Trigonal Mg3SiSe from first principles

Mg3SiSe was derived from Ca3SiSe (P3m1; itself a randomly generated crystal) by replacing Ca by Mg.

r2SCAN: meta-GGA DFT (VASP), gave the structure
HSE06: hybrid DFT (VASP), at the r2SCAN geometry
PBEsol: plane-wave DFT (GPAW), relaxed for itself
MACE-MPA-0: machine-learned potential, relaxed for itself

Computing times, on virtual CPUs of a shared Intel Xeon server
Method | k-points | One run
r2SCAN (VASP) | 11×11×6 | not given
r2SCAN (GPAW) | 11×11×6 | 96 s on 8 CPUs
PBEsol (GPAW) | 11×11×6 | 2.4 min on 2 CPUs
LAK (VASP) | 11×11×6 | not given
HSE06 (VASP) | 6×6×4 | not given
MACE-MPA-0 | n/a | under 1 s on 1 CPU
One run is the wall time to compute the 5-atom cell from scratch, at fixed geometry with those k-points, plus any analysis of its bands, orbitals and charges, which differs between methods.

A machine-learned potential finds that this structure, once disturbed, distorts and gains at least 129 meV per atom. The density of states is a broadened average over interpolated bands, and can be 20% or more from the value at the Fermi level itself.

The crystal is trigonal, P3m1 (No. 156), with a = 4.267 Å, c = 7.031 Å. Its sites are Si 1a (0, 0, 0.397); Mg 1c (2/3, 1/3, 0.231), 1b (1/3, 2/3, 0.495), 1c (2/3, 1/3, 0.740); Se 1b (1/3, 2/3, 0.889).

At 0 K, MACE-MPA-0 finds it unstable against strain.

Property | Method and value
Band gap (eV) | r2SCAN gives 0.21, HSE06 gives 0.33, PBEsol gives 0.00
Formation energy (eV/atom) | r2SCAN gives −0.424, PBEsol gives −0.354, MACE-MPA-0 gives −0.326
Volume per atom (Å³) | r2SCAN gives 22.17, PBEsol gives 21.11, MACE-MPA-0 gives 22.63
Density of states at E_F (states/eV per atom) | PBEsol gives 0.05

BLYP in the program VASP has no result, as its relaxation didn't settle in 14 steps.